Relaxed structures: I41/amd SrCu2O2(100) on P3221 SiO2(10-10)

1 cell of SrCu2O2(100) on 2 of SiO2(10-10), with [010] along [0001]; the film is strained by −0.7% and −0.9% in the plane and +1.1% along its normal. The learned potential PET-MAD placed the film on the substrate, for up to three pairs of terminations. DFT then relaxed up to 6 Å on each side of the interface, with the rest of the substrate held and the rest of the film rigid, and the same atoms of each slab alone.

The strained slab of I41/amd SrCu2O2(100) alone (28 Cu, 28 O and 14 Sr atoms), relaxed in r2SCAN+rVV10:
70
Lattice="0 5.3827 0 -9.748 0 0 0 0 30.72" pbc="T T F"
Cu -3.65 2.066 6.652
O -5.48 2.065 7.036
Cu -1.751 0.714 7.122
Cu -1.75 3.414 7.123
Sr -7.945 2.068 7.182
O -7.771 4.756 7.176
Sr -5.422 4.758 7.174
O -0.566 2.064 7.297
O -2.961 4.755 7.28
Cu -9.045 4.758 8.458
Cu -4.678 2.065 8.788
O -5.473 4.759 9.833
O -0.58 4.762 9.797
Cu -6.725 0.719 9.854
O -7.965 2.066 9.908
O -3.134 2.062 9.891
Sr -0.655 2.064 9.89
Cu -6.722 3.414 9.852
Sr -3.036 4.76 9.897
Cu -9.152 4.748 11.203
Cu -4.271 2.08 11.31
Cu -1.895 0.727 12.617
Sr -7.983 2.07 12.615
O -5.543 2.117 12.616
O -0.652 2.064 12.618
Cu -1.885 3.417 12.617
O -7.982 4.713 12.618
Sr -5.547 4.766 12.616
O -3.127 4.763 12.616
Cu -4.326 2.072 13.987
Cu -9.201 4.763 13.985
Cu -6.759 0.726 15.355
O -3.108 2.022 15.355
O -8.002 2.071 15.354
Sr -0.673 2.074 15.354
Cu -6.769 3.418 15.355
O -5.526 4.756 15.356
Sr -3.109 4.761 15.353
O -0.669 4.809 15.354
Cu -4.327 2.072 16.722
Cu -9.2 4.764 16.725
Cu -1.895 0.727 18.093
Sr -7.983 2.07 18.091
O -5.543 2.117 18.092
O -0.652 2.064 18.094
Cu -1.885 3.417 18.093
O -7.982 4.713 18.093
Sr -5.547 4.766 18.092
O -3.127 4.763 18.092
Cu -4.283 2.082 19.407
Cu -9.161 4.75 19.497
Cu -6.724 0.718 20.849
O -7.965 2.064 20.798
O -3.139 2.062 20.812
Sr -0.648 2.064 20.849
Sr -3.037 4.758 20.825
Cu -6.724 3.413 20.85
O -5.47 4.758 20.851
O -0.574 4.762 20.908
Cu -4.649 2.067 21.948
Cu -9.04 4.758 22.249
O -0.568 2.062 23.393
O -2.98 4.753 23.405
O -7.783 4.751 23.543
Sr -5.429 4.757 23.541
Cu -1.752 0.7 23.578
Sr -7.953 2.065 23.575
Cu -1.751 3.424 23.578
O -5.475 2.061 23.669
Cu -3.644 2.063 24.12

The interface (28 Cu, 88 O, 30 Si and 14 Sr atoms), relaxed in r2SCAN+rVV10:
160
Lattice="0 5.3827 0 -9.748 0 0 0 0 53.76" pbc="T T F"
O -8.764 3.945 7.421
O -3.89 3.945 7.421
O -6.995 0.761 7.66
O -2.122 0.761 7.66
Si -8.28 5.165 8.21
Si -3.406 5.165 8.21
Si -5.91 1.584 8.428
Si -1.036 1.584 8.428
O -9.342 1.032 8.517
O -4.468 1.032 8.517
O -6.19 2.802 9.373
O -1.316 2.802 9.373
O -7.778 4.863 9.775
O -2.904 4.863 9.775
Si -7.112 3.586 10.47
Si -2.238 3.586 10.47
O -8.122 2.469 11.045
O -3.248 2.469 11.045
O -6.176 4.16 11.656
O -1.302 4.16 11.656
O -5.216 1.18 12.18
O -0.342 1.18 12.18
Si -8.619 1.802 12.424
Si -3.745 1.802 12.424
Si -6.179 0 12.725
Si -1.305 0 12.725
O -7.656 0.604 12.951
O -2.782 0.604 12.951
O -8.641 2.984 13.52
O -3.767 2.984 13.52
O -5.636 4.779 14.117
O -0.762 4.779 14.117
Si -9.575 3.588 14.686
Si -4.701 3.588 14.686
O -5.636 2.398 15.254
O -0.762 2.398 15.254
O -8.641 4.193 15.852
O -3.767 4.193 15.852
O -7.656 1.19 16.42
O -2.782 1.19 16.42
Si -6.179 1.794 16.646
Si -1.305 1.794 16.646
Si -8.616 0 16.946
Si -3.742 0 16.946
O -5.219 0.604 17.172
O -0.345 0.604 17.172
O -6.204 2.984 17.741
O -1.33 2.984 17.741
O -8.073 4.779 18.338
O -3.199 4.779 18.338
Si -7.138 3.588 18.907
Si -2.264 3.588 18.907
O -8.073 2.398 19.475
O -3.199 2.398 19.475
O -6.204 4.193 20.073
O -1.33 4.193 20.073
O -5.219 1.19 20.641
O -0.345 1.19 20.641
Si -8.616 1.794 20.867
Si -3.742 1.794 20.867
Si -6.179 0 21.167
Si -1.305 0 21.167
O -7.656 0.604 21.393
O -2.782 0.604 21.393
O -8.641 2.984 21.962
O -3.767 2.984 21.962
O -5.63 4.778 22.559
O -0.748 4.796 22.56
Si -9.59 3.577 23.113
Si -4.719 3.57 23.132
O -0.805 2.367 23.567
O -5.685 2.434 23.76
O -8.695 4.104 24.347
O -3.788 4.158 24.313
O -2.866 1.213 24.64
O -7.687 1.089 24.781
Si -1.376 1.768 24.94
Si -6.263 1.774 25.115
Si -3.766 0.055 25.289
Si -8.706 5.368 25.37
O -0.463 0.544 25.461
O -5.258 0.585 25.604
O -1.453 2.96 26.025
O -6.452 2.85 26.316
O -3.055 4.941 26.688
O -8.185 4.776 26.805
Si -2.526 3.414 27.139
O -3.778 2.474 27.34
Si -7.721 3.269 27.288
O -8.761 2.105 27.38
Cu -3.67 0.657 28.246
O -1.84 3.601 28.615
O -7.097 3.531 28.818
Sr -7.3 0.712 28.899
Cu -0.609 2.232 29.087
Cu -0.793 4.971 29.219
Sr -4.707 3.365 29.448
O -4.921 0.657 29.641
O -9.44 0.837 29.867
Cu -8.261 3.456 30.378
Cu -3.513 0.683 30.832
O -2.123 0.701 32.046
O -9.239 3.436 31.956
O -4.438 3.396 32.022
Cu -5.71 2.061 32.111
Sr -1.974 3.388 32.107
Cu -5.707 4.743 32.106
Sr -9.334 0.733 32.2
O -6.923 0.713 32.292
Cu -8.014 3.429 33.334
Cu -3.283 0.692 33.465
O -9.357 0.716 34.836
Sr -6.941 0.711 34.833
O -4.501 0.664 34.834
Cu -0.853 2.054 34.834
Sr -4.505 3.398 34.833
O -2.085 3.401 34.834
O -6.94 3.45 34.835
Cu -0.843 4.746 34.834
Cu -3.284 0.709 36.204
Cu -8.159 3.401 36.202
Sr -9.378 0.707 37.571
O -6.959 0.71 37.572
O -2.066 0.759 37.573
Cu -5.717 2.055 37.572
O -9.375 3.355 37.572
O -4.483 3.408 37.573
Sr -2.067 3.402 37.571
Cu -5.727 4.746 37.572
Cu -3.284 0.709 38.94
Cu -8.158 3.4 38.942
O -9.357 0.716 40.311
Sr -6.941 0.711 40.309
O -4.501 0.664 40.309
Cu -0.853 2.054 40.31
Sr -4.505 3.398 40.309
O -2.085 3.401 40.309
O -6.94 3.45 40.311
Cu -0.843 4.746 40.31
Cu -3.24 0.699 41.625
Cu -8.119 3.413 41.714
O -6.923 0.717 43.015
O -2.097 0.719 43.029
Sr -1.994 3.406 43.042
Sr -9.354 0.717 43.067
Cu -5.682 2.063 43.067
O -9.279 3.401 43.126
O -4.427 3.406 43.068
Cu -5.681 4.75 43.068
Cu -3.607 0.714 44.166
Cu -7.998 3.405 44.467
O -9.274 0.719 45.611
O -1.938 3.41 45.622
Sr -6.911 0.715 45.792
Cu -0.71 2.081 45.795
O -6.741 3.412 45.761
Sr -4.387 3.407 45.759
Cu -0.709 4.739 45.795
O -4.433 0.72 45.886
Cu -2.602 0.718 46.337
